Relaxed crystal structures

In4BiAs3 (P-43m), relaxed in r2SCAN+rVV10:
{"group": "P-43m", "cell": {"a": 6.24}, "sites": [["In", "4e", 0.2611, 0.2611, 0.2611], ["Bi", "1a", 0, 0, 0], ["As", "3c", 0, 0.5, 0.5]]}

Ga4BiAs3 (P-43m), relaxed in r2SCAN+rVV10:
{"group": "P-43m", "cell": {"a": 5.815}, "sites": [["Ga", "4e", 0.2615, 0.2615, 0.2615], ["Bi", "1a", 0, 0, 0], ["As", "3c", 0, 0.5, 0.5]]}
